Relaxed structures from a DFT study of the reaction SiH3CH3(g) → SiH2CH3* + H* (dissociative adsorption) at facing atoms of two dimer rows (bare Si and bare Si) on clean Si(001)-2×1

They can include metastable forms and reference structures, such as a clean host or a free molecule. Learned potentials proposed many of the starting structures, and made any amorphous part.

A slab (CH38Si113), relaxed in r2SCAN+rVV10 with the first 64 atoms held:
152
Lattice="15.3748 0 0 0 15.3748 0 0 0 27.5" pbc="T T F"
H 1.922 0.789 6
H 5.766 0.789 6
H 9.609 0.789 6
H 13.453 0.789 6
H 1.922 3.055 6
H 5.766 3.055 6
H 9.609 3.055 6
H 13.453 3.055 6
H 1.922 4.633 6
H 5.766 4.633 6
H 9.609 4.633 6
H 13.453 4.633 6
H 1.922 6.899 6
H 5.766 6.899 6
H 9.609 6.899 6
H 13.453 6.899 6
H 1.922 8.476 6
H 5.766 8.476 6
H 9.609 8.476 6
H 13.453 8.476 6
H 1.922 10.742 6
H 5.766 10.742 6
H 9.609 10.742 6
H 13.453 10.742 6
H 1.922 12.32 6
H 5.766 12.32 6
H 9.609 12.32 6
H 13.453 12.32 6
H 1.922 14.586 6
H 5.766 14.586 6
H 9.609 14.586 6
H 13.453 14.586 6
Si 1.922 1.922 6.968
Si 5.766 1.922 6.968
Si 9.609 1.922 6.968
Si 13.453 1.922 6.968
Si 1.922 5.766 6.968
Si 5.766 5.766 6.968
Si 9.609 5.766 6.968
Si 13.453 5.766 6.968
Si 1.922 9.609 6.968
Si 5.766 9.609 6.968
Si 9.609 9.609 6.968
Si 13.453 9.609 6.968
Si 1.922 13.453 6.968
Si 5.766 13.453 6.968
Si 9.609 13.453 6.968
Si 13.453 13.453 6.968
Si 0 1.922 8.327
Si 3.844 1.922 8.327
Si 7.687 1.922 8.327
Si 11.531 1.922 8.327
Si 0 5.766 8.327
Si 3.844 5.766 8.327
Si 7.687 5.766 8.327
Si 11.531 5.766 8.327
Si 0 9.609 8.327
Si 3.844 9.609 8.327
Si 7.687 9.609 8.327
Si 11.531 9.609 8.327
Si 0 13.453 8.327
Si 3.844 13.453 8.327
Si 7.687 13.453 8.327
Si 11.531 13.453 8.327
Si 3.859 0 9.684
Si 7.622 0 9.681
Si 11.549 0 9.686
Si 15.313 0 9.684
Si 3.904 3.844 9.684
Si 7.669 3.844 9.686
Si 11.596 3.843 9.682
Si 15.358 3.841 9.683
Si 3.859 7.688 9.684
Si 7.622 7.688 9.681
Si 11.549 7.687 9.684
Si 15.31 7.688 9.679
Si 3.905 11.53 9.684
Si 7.67 11.53 9.686
Si 11.597 11.531 9.682
Si 15.361 11.532 9.685
Si 1.893 0 10.945
Si 9.577 0 10.938
Si 1.948 3.842 10.942
Si 9.641 3.844 10.94
Si 1.889 7.688 10.937
Si 9.578 7.687 10.938
Si 1.952 11.527 10.948
Si 9.642 11.532 10.94
Si 5.736 0.001 11.141
Si 13.426 0 11.144
Si 5.792 3.847 11.143
Si 13.483 3.841 11.14
Si 5.737 7.688 11.14
Si 13.425 7.687 11.139
Si 5.793 11.528 11.144
Si 13.484 11.533 11.14
Si 1.925 1.922 12.273
Si 9.608 1.921 12.266
Si 1.917 5.765 12.257
Si 9.612 5.767 12.267
Si 1.925 9.605 12.27
Si 9.616 9.608 12.265
Si 1.924 13.453 12.27
Si 9.609 13.454 12.267
Si 5.764 1.924 12.549
Si 13.465 5.763 12.543
Si 13.467 9.611 12.544
Si 5.764 13.452 12.548
Si 13.457 1.921 12.554
Si 5.759 5.771 12.552
Si 5.762 9.605 12.555
Si 13.456 13.454 12.552
Si 0.112 1.82 13.809
Si 7.791 1.812 13.801
Si 3.742 2.038 13.81
Si 11.424 2.028 13.803
Si 3.711 5.679 13.773
Si 11.437 5.653 13.794
Si 0.112 5.887 13.802
Si 7.794 5.871 13.8
Si 0.113 9.484 13.806
Si 7.799 9.497 13.799
Si 3.722 9.699 13.795
Si 11.439 9.724 13.795
Si 3.74 13.347 13.805
Si 11.425 13.351 13.804
Si 0.111 13.556 13.805
Si 7.791 13.56 13.801
Si 2.867 0.005 14.541
Si 10.529 0.002 14.537
Si 8.676 3.841 14.532
Si 0.994 3.857 14.527
Si 10.574 7.689 14.522
Si 0.989 11.518 14.524
Si 8.678 11.53 14.531
Si 2.91 7.684 14.708
Si 3.217 3.869 15.245
Si 8.354 7.683 15.248
Si 3.209 11.524 15.245
Si 0.644 0 15.253
Si 8.303 -0.001 15.267
Si 10.9 3.845 15.258
Si 0.584 7.685 15.313
Si 10.901 11.532 15.257
H 5.599 6.541 16.272
H 3.465 7.679 16.374
H 5.784 9.617 16.462
Si 4.815 7.454 17.128
C 5.554 9.125 17.408
H 6.488 9.015 17.965
H 4.875 9.764 17.973
H 4.342 6.779 18.358

A slab (CH38Si113), relaxed in r2SCAN+rVV10 with the first 64 atoms held:
152
Lattice="15.3748 0 0 0 15.3748 0 0 0 27.5" pbc="T T F"
H 1.922 0.789 6
H 5.766 0.789 6
H 9.609 0.789 6
H 13.453 0.789 6
H 1.922 3.055 6
H 5.766 3.055 6
H 9.609 3.055 6
H 13.453 3.055 6
H 1.922 4.633 6
H 5.766 4.633 6
H 9.609 4.633 6
H 13.453 4.633 6
H 1.922 6.899 6
H 5.766 6.899 6
H 9.609 6.899 6
H 13.453 6.899 6
H 1.922 8.476 6
H 5.766 8.476 6
H 9.609 8.476 6
H 13.453 8.476 6
H 1.922 10.742 6
H 5.766 10.742 6
H 9.609 10.742 6
H 13.453 10.742 6
H 1.922 12.32 6
H 5.766 12.32 6
H 9.609 12.32 6
H 13.453 12.32 6
H 1.922 14.586 6
H 5.766 14.586 6
H 9.609 14.586 6
H 13.453 14.586 6
Si 1.922 1.922 6.968
Si 5.766 1.922 6.968
Si 9.609 1.922 6.968
Si 13.453 1.922 6.968
Si 1.922 5.766 6.968
Si 5.766 5.766 6.968
Si 9.609 5.766 6.968
Si 13.453 5.766 6.968
Si 1.922 9.609 6.968
Si 5.766 9.609 6.968
Si 9.609 9.609 6.968
Si 13.453 9.609 6.968
Si 1.922 13.453 6.968
Si 5.766 13.453 6.968
Si 9.609 13.453 6.968
Si 13.453 13.453 6.968
Si 0 1.922 8.327
Si 3.844 1.922 8.327
Si 7.687 1.922 8.327
Si 11.531 1.922 8.327
Si 0 5.766 8.327
Si 3.844 5.766 8.327
Si 7.687 5.766 8.327
Si 11.531 5.766 8.327
Si 0 9.609 8.327
Si 3.844 9.609 8.327
Si 7.687 9.609 8.327
Si 11.531 9.609 8.327
Si 0 13.453 8.327
Si 3.844 13.453 8.327
Si 7.687 13.453 8.327
Si 11.531 13.453 8.327
Si 3.859 0 9.683
Si 7.623 0 9.68
Si 11.549 0 9.686
Si 15.312 0 9.683
Si 3.903 3.845 9.684
Si 7.671 3.844 9.685
Si 11.597 3.844 9.683
Si 15.358 3.843 9.686
Si 3.858 7.687 9.684
Si 7.623 7.687 9.681
Si 11.549 7.687 9.686
Si 15.31 7.687 9.68
Si 3.904 11.53 9.683
Si 7.671 11.531 9.685
Si 11.597 11.532 9.682
Si 15.358 11.533 9.685
Si 9.578 0 10.938
Si 1.948 3.846 10.946
Si 9.642 3.845 10.94
Si 1.888 7.685 10.938
Si 9.577 7.687 10.938
Si 1.949 11.53 10.944
Si 9.643 11.531 10.939
Si 1.893 15.372 10.942
Si 13.426 0 11.145
Si 5.792 3.846 11.14
Si 13.483 3.845 11.145
Si 5.737 7.687 11.138
Si 13.425 7.687 11.142
Si 5.793 11.529 11.139
Si 13.483 11.533 11.144
Si 5.737 15.373 11.138
Si 1.922 1.92 12.265
Si 9.609 1.922 12.265
Si 1.921 5.766 12.268
Si 9.611 5.767 12.269
Si 1.92 9.607 12.261
Si 9.612 9.608 12.265
Si 1.925 13.452 12.272
Si 9.61 13.454 12.267
Si 5.767 1.921 12.542
Si 5.761 5.768 12.55
Si 5.762 9.606 12.547
Si 13.463 9.61 12.55
Si 5.764 13.451 12.546
Si 13.457 1.921 12.555
Si 13.465 5.768 12.554
Si 13.457 13.455 12.555
Si 0.114 1.819 13.805
Si 7.791 1.815 13.797
Si 3.743 2.022 13.792
Si 11.423 2.026 13.803
Si 3.721 5.672 13.783
Si 11.431 5.66 13.802
Si 0.116 5.895 13.815
Si 7.79 5.876 13.801
Si 0.114 9.49 13.805
Si 7.792 9.505 13.795
Si 3.721 9.701 13.774
Si 11.431 9.719 13.799
Si 3.744 13.336 13.807
Si 11.425 13.351 13.804
Si 0.113 13.558 13.81
Si 7.79 13.561 13.798
Si 10.526 0.001 14.536
Si 8.674 3.845 14.532
Si 0.992 3.857 14.526
Si 10.552 7.69 14.537
Si 0.995 11.521 14.527
Si 8.676 11.534 14.531
Si 2.869 15.368 14.538
Si 2.927 7.688 14.704
Si 3.217 3.842 15.232
Si 3.219 11.509 15.244
Si 0.648 0.002 15.257
Si 8.3 0.001 15.261
Si 10.896 3.844 15.256
Si 0.605 7.699 15.316
Si 8.323 7.694 15.253
Si 10.899 11.532 15.257
H 3.796 7.847 16.211
H 5.546 5.514 16.966
H 2.636 6.183 17.569
H 6.256 7.003 17.62
Si 3.787 7.104 17.588
C 5.44 6.287 17.729
H 3.564 8.241 18.507
H 5.525 5.808 18.708

A slab (CH38Si113), relaxed in r2SCAN+rVV10 with the first 64 atoms held:
152
Lattice="15.3748 0 0 0 15.3748 0 0 0 27.5" pbc="T T F"
H 1.922 0.789 6
H 5.766 0.789 6
H 9.609 0.789 6
H 13.453 0.789 6
H 1.922 3.055 6
H 5.766 3.055 6
H 9.609 3.055 6
H 13.453 3.055 6
H 1.922 4.633 6
H 5.766 4.633 6
H 9.609 4.633 6
H 13.453 4.633 6
H 1.922 6.899 6
H 5.766 6.899 6
H 9.609 6.899 6
H 13.453 6.899 6
H 1.922 8.476 6
H 5.766 8.476 6
H 9.609 8.476 6
H 13.453 8.476 6
H 1.922 10.742 6
H 5.766 10.742 6
H 9.609 10.742 6
H 13.453 10.742 6
H 1.922 12.32 6
H 5.766 12.32 6
H 9.609 12.32 6
H 13.453 12.32 6
H 1.922 14.586 6
H 5.766 14.586 6
H 9.609 14.586 6
H 13.453 14.586 6
Si 1.922 1.922 6.968
Si 5.766 1.922 6.968
Si 9.609 1.922 6.968
Si 13.453 1.922 6.968
Si 1.922 5.766 6.968
Si 5.766 5.766 6.968
Si 9.609 5.766 6.968
Si 13.453 5.766 6.968
Si 1.922 9.609 6.968
Si 5.766 9.609 6.968
Si 9.609 9.609 6.968
Si 13.453 9.609 6.968
Si 1.922 13.453 6.968
Si 5.766 13.453 6.968
Si 9.609 13.453 6.968
Si 13.453 13.453 6.968
Si 0 1.922 8.327
Si 3.844 1.922 8.327
Si 7.687 1.922 8.327
Si 11.531 1.922 8.327
Si 0 5.766 8.327
Si 3.844 5.766 8.327
Si 7.687 5.766 8.327
Si 11.531 5.766 8.327
Si 0 9.609 8.327
Si 3.844 9.609 8.327
Si 7.687 9.609 8.327
Si 11.531 9.609 8.327
Si 0 13.453 8.327
Si 3.844 13.453 8.327
Si 7.687 13.453 8.327
Si 11.531 13.453 8.327
Si 3.86 0 9.684
Si 7.622 0 9.681
Si 11.549 0 9.686
Si 15.313 0 9.684
Si 3.905 3.845 9.684
Si 7.671 3.844 9.685
Si 11.598 3.843 9.683
Si 15.359 3.842 9.685
Si 3.859 7.687 9.684
Si 7.623 7.687 9.681
Si 11.548 7.687 9.685
Si 15.309 7.687 9.679
Si 3.904 11.53 9.683
Si 7.67 11.531 9.686
Si 11.596 11.531 9.683
Si 15.357 11.533 9.684
Si 1.894 0.001 10.944
Si 9.578 0 10.938
Si 1.95 3.846 10.946
Si 9.642 3.844 10.94
Si 1.888 7.687 10.936
Si 9.577 7.687 10.939
Si 1.947 11.532 10.942
Si 9.641 11.53 10.941
Si 5.736 0 11.14
Si 13.427 0 11.144
Si 5.794 3.845 11.14
Si 13.485 3.843 11.144
Si 5.738 7.687 11.138
Si 13.425 7.687 11.141
Si 5.792 11.528 11.141
Si 13.482 11.532 11.143
Si 1.925 1.922 12.271
Si 9.61 1.921 12.265
Si 1.922 5.768 12.266
Si 9.613 5.767 12.268
Si 1.917 9.61 12.257
Si 9.61 9.607 12.268
Si 1.924 13.453 12.27
Si 9.609 13.453 12.266
Si 5.765 1.923 12.547
Si 5.765 5.768 12.548
Si 13.467 5.765 12.55
Si 13.463 9.609 12.548
Si 5.765 13.451 12.546
Si 13.458 1.921 12.555
Si 5.761 9.605 12.55
Si 13.456 13.454 12.553
Si 0.114 1.819 13.809
Si 7.792 1.813 13.798
Si 3.743 2.036 13.806
Si 11.425 2.026 13.803
Si 3.725 5.674 13.779
Si 11.435 5.655 13.798
Si 0.116 5.89 13.811
Si 7.794 5.871 13.801
Si 0.113 9.485 13.804
Si 7.792 9.498 13.803
Si 3.715 9.7 13.771
Si 11.432 9.717 13.798
Si 3.742 13.344 13.804
Si 11.424 13.349 13.803
Si 0.111 13.559 13.808
Si 7.791 13.558 13.798
Si 2.868 0.003 14.54
Si 10.528 0 14.535
Si 8.677 3.841 14.533
Si 0.997 3.857 14.528
Si 10.557 7.685 14.531
Si 0.988 11.519 14.522
Si 8.675 11.529 14.532
Si 2.923 7.687 14.693
Si 3.22 3.863 15.245
Si 3.212 11.515 15.236
Si 0.647 0 15.26
Si 8.303 -0.001 15.261
Si 10.901 3.843 15.257
Si 0.602 7.69 15.316
Si 8.335 7.684 15.256
Si 10.898 11.53 15.256
H 3.574 7.581 16.315
H 5.53 9.018 16.367
Si 4.704 8.149 17.229
H 5.419 6.911 17.609
H 3.277 9.871 18.23
C 3.834 9.015 18.612
H 3.146 8.342 19.124
H 4.567 9.378 19.336

A slab (CH40Si113), relaxed in r2SCAN+rVV10 with the first 64 atoms held:
154
Lattice="15.3748 0 0 0 15.3748 0 0 0 27.5" pbc="T T F"
H 1.922 0.789 6
H 5.766 0.789 6
H 9.609 0.789 6
H 13.453 0.789 6
H 1.922 3.055 6
H 5.766 3.055 6
H 9.609 3.055 6
H 13.453 3.055 6
H 1.922 4.633 6
H 5.766 4.633 6
H 9.609 4.633 6
H 13.453 4.633 6
H 1.922 6.899 6
H 5.766 6.899 6
H 9.609 6.899 6
H 13.453 6.899 6
H 1.922 8.476 6
H 5.766 8.476 6
H 9.609 8.476 6
H 13.453 8.476 6
H 1.922 10.742 6
H 5.766 10.742 6
H 9.609 10.742 6
H 13.453 10.742 6
H 1.922 12.32 6
H 5.766 12.32 6
H 9.609 12.32 6
H 13.453 12.32 6
H 1.922 14.586 6
H 5.766 14.586 6
H 9.609 14.586 6
H 13.453 14.586 6
Si 1.922 1.922 6.968
Si 5.766 1.922 6.968
Si 9.609 1.922 6.968
Si 13.453 1.922 6.968
Si 1.922 5.766 6.968
Si 5.766 5.766 6.968
Si 9.609 5.766 6.968
Si 13.453 5.766 6.968
Si 1.922 9.609 6.968
Si 5.766 9.609 6.968
Si 9.609 9.609 6.968
Si 13.453 9.609 6.968
Si 1.922 13.453 6.968
Si 5.766 13.453 6.968
Si 9.609 13.453 6.968
Si 13.453 13.453 6.968
Si 0 1.922 8.327
Si 3.844 1.922 8.327
Si 7.687 1.922 8.327
Si 11.531 1.922 8.327
Si 0 5.766 8.327
Si 3.844 5.766 8.327
Si 7.687 5.766 8.327
Si 11.531 5.766 8.327
Si 0 9.609 8.327
Si 3.844 9.609 8.327
Si 7.687 9.609 8.327
Si 11.531 9.609 8.327
Si 0 13.453 8.327
Si 3.844 13.453 8.327
Si 7.687 13.453 8.327
Si 11.531 13.453 8.327
Si 3.86 0 9.69
Si 7.624 0 9.683
Si 11.546 0 9.688
Si 15.311 0 9.681
Si 3.898 3.843 9.686
Si 7.668 3.842 9.687
Si 11.585 3.842 9.684
Si 15.357 3.843 9.686
Si 3.871 7.687 9.678
Si 7.63 7.687 9.678
Si 11.558 7.687 9.678
Si 15.318 7.687 9.678
Si 3.898 11.532 9.685
Si 7.668 11.533 9.686
Si 11.585 11.533 9.683
Si 15.357 11.532 9.686
Si 1.888 0 10.944
Si 1.903 7.687 10.926
Si 9.59 7.685 10.926
Si 9.576 15.373 10.946
Si 1.945 3.848 10.956
Si 9.632 3.845 10.953
Si 1.945 11.527 10.955
Si 9.632 11.529 10.951
Si 5.74 0 11.147
Si 13.427 0 11.143
Si 5.789 3.838 11.14
Si 13.476 3.84 11.134
Si 5.748 7.686 11.136
Si 13.436 7.687 11.135
Si 5.788 11.537 11.138
Si 13.476 11.536 11.133
Si 1.922 1.92 12.278
Si 9.612 1.919 12.277
Si 1.958 5.779 12.261
Si 9.645 5.775 12.256
Si 1.957 9.596 12.258
Si 9.646 9.598 12.252
Si 1.923 13.456 12.277
Si 9.612 13.453 12.278
Si 5.751 5.76 12.542
Si 13.436 5.76 12.536
Si 5.749 9.614 12.537
Si 13.436 9.616 12.534
Si 5.773 1.92 12.561
Si 13.459 1.922 12.551
Si 5.772 13.455 12.558
Si 13.459 13.452 12.551
Si 0.107 9.573 13.749
Si 7.8 9.561 13.742
Si 0.105 1.806 13.818
Si 7.802 1.803 13.822
Si 3.741 2.02 13.812
Si 11.434 2.023 13.806
Si 3.726 5.714 13.802
Si 11.412 5.713 13.795
Si 0.107 5.804 13.75
Si 7.801 5.805 13.751
Si 3.726 9.664 13.798
Si 11.412 9.665 13.791
Si 3.742 13.358 13.811
Si 11.434 13.35 13.808
Si 0.106 13.57 13.817
Si 7.799 13.566 13.822
Si 1.036 3.814 14.536
Si 8.728 3.815 14.539
Si 1.038 11.562 14.536
Si 8.723 11.552 14.534
Si 2.841 0.002 14.551
Si 10.557 -0.001 14.551
Si 0.785 7.689 14.999
Si 3.186 7.69 14.978
Si 8.466 7.685 15.016
Si 10.872 7.691 14.967
Si 3.248 3.861 15.233
Si 10.942 3.862 15.229
Si 3.251 11.515 15.232
Si 10.938 11.51 15.23
Si 0.615 0 15.283
Si 8.332 15.372 15.279
H 0.213 7.689 16.376
H 3.673 7.695 16.389
H 11.381 7.695 16.372
H 6.152 7.266 17.104
Si 7.558 7.751 17.174
H 6.987 10.158 17.262
H 8.643 9.889 17.825
C 7.625 9.495 17.851
H 8.327 6.807 18.028
H 7.274 9.523 18.884

A slab (CH38Si113), relaxed in r2SCAN+rVV10 with the first 64 atoms held:
152
Lattice="15.3748 0 0 0 15.3748 0 0 0 27.5" pbc="T T F"
H 1.922 0.789 6
H 5.766 0.789 6
H 9.609 0.789 6
H 13.453 0.789 6
H 1.922 3.055 6
H 5.766 3.055 6
H 9.609 3.055 6
H 13.453 3.055 6
H 1.922 4.633 6
H 5.766 4.633 6
H 9.609 4.633 6
H 13.453 4.633 6
H 1.922 6.899 6
H 5.766 6.899 6
H 9.609 6.899 6
H 13.453 6.899 6
H 1.922 8.476 6
H 5.766 8.476 6
H 9.609 8.476 6
H 13.453 8.476 6
H 1.922 10.742 6
H 5.766 10.742 6
H 9.609 10.742 6
H 13.453 10.742 6
H 1.922 12.32 6
H 5.766 12.32 6
H 9.609 12.32 6
H 13.453 12.32 6
H 1.922 14.586 6
H 5.766 14.586 6
H 9.609 14.586 6
H 13.453 14.586 6
Si 1.922 1.922 6.968
Si 5.766 1.922 6.968
Si 9.609 1.922 6.968
Si 13.453 1.922 6.968
Si 1.922 5.766 6.968
Si 5.766 5.766 6.968
Si 9.609 5.766 6.968
Si 13.453 5.766 6.968
Si 1.922 9.609 6.968
Si 5.766 9.609 6.968
Si 9.609 9.609 6.968
Si 13.453 9.609 6.968
Si 1.922 13.453 6.968
Si 5.766 13.453 6.968
Si 9.609 13.453 6.968
Si 13.453 13.453 6.968
Si 0 1.922 8.327
Si 3.844 1.922 8.327
Si 7.687 1.922 8.327
Si 11.531 1.922 8.327
Si 0 5.766 8.327
Si 3.844 5.766 8.327
Si 7.687 5.766 8.327
Si 11.531 5.766 8.327
Si 0 9.609 8.327
Si 3.844 9.609 8.327
Si 7.687 9.609 8.327
Si 11.531 9.609 8.327
Si 0 13.453 8.327
Si 3.844 13.453 8.327
Si 7.687 13.453 8.327
Si 11.531 13.453 8.327
Si 3.862 0 9.687
Si 7.624 0 9.681
Si 11.546 0 9.688
Si 15.312 0 9.681
Si 3.898 3.843 9.684
Si 7.669 3.842 9.685
Si 11.582 3.842 9.685
Si 15.358 3.843 9.687
Si 3.868 7.687 9.682
Si 7.634 7.687 9.682
Si 11.556 7.687 9.679
Si 15.32 7.687 9.679
Si 3.897 11.532 9.683
Si 7.668 11.533 9.684
Si 11.582 11.533 9.684
Si 15.358 11.532 9.686
Si 1.891 0 10.94
Si 9.575 -0.001 10.944
Si 1.901 7.687 10.937
Si 9.594 7.686 10.936
Si 1.946 3.848 10.955
Si 9.63 3.844 10.956
Si 1.946 11.528 10.954
Si 9.63 11.531 10.954
Si 5.741 0 11.144
Si 13.427 0 11.142
Si 5.788 3.837 11.134
Si 13.475 3.835 11.133
Si 5.748 7.686 11.137
Si 13.435 7.687 11.134
Si 5.788 11.538 11.133
Si 13.476 11.54 11.131
Si 1.925 1.918 12.273
Si 9.608 1.917 12.276
Si 1.961 5.777 12.271
Si 9.642 5.774 12.267
Si 1.961 9.599 12.268
Si 9.644 9.599 12.262
Si 1.925 13.458 12.273
Si 9.609 13.456 12.277
Si 5.751 5.756 12.536
Si 13.434 5.758 12.53
Si 5.751 9.619 12.532
Si 13.435 9.618 12.528
Si 5.772 1.92 12.555
Si 13.458 1.92 12.552
Si 5.772 13.454 12.553
Si 13.459 13.455 12.552
Si 7.794 9.567 13.744
Si 0.111 1.803 13.812
Si 7.796 1.801 13.819
Si 3.744 2.022 13.807
Si 11.43 2.019 13.804
Si 3.735 5.707 13.804
Si 11.421 5.696 13.797
Si 0.094 5.795 13.756
Si 7.794 5.801 13.752
Si 0.094 9.579 13.755
Si 3.735 9.67 13.8
Si 11.423 9.684 13.793
Si 3.745 13.354 13.806
Si 11.431 13.357 13.805
Si 0.111 13.57 13.812
Si 7.795 13.57 13.82
Si 2.853 0.001 14.546
Si 10.543 0 14.545
Si 1.037 3.812 14.536
Si 8.719 3.811 14.533
Si 1.038 11.561 14.537
Si 8.718 11.558 14.528
Si 0.813 7.687 14.934
Si 10.849 7.692 14.885
Si 3.208 7.689 14.974
Si 8.465 7.686 15.011
Si 3.251 3.858 15.235
Si 10.931 3.851 15.231
Si 3.254 11.518 15.235
Si 10.931 11.524 15.232
Si 0.628 -0.001 15.277
Si 8.32 15.373 15.283
H 3.678 7.694 16.389
H 6.16 7.269 17.098
Si 7.568 7.747 17.173
H 7.013 10.157 17.264
H 8.659 9.874 17.849
C 7.638 9.487 17.859
H 8.331 6.795 18.023
H 7.272 9.513 18.887
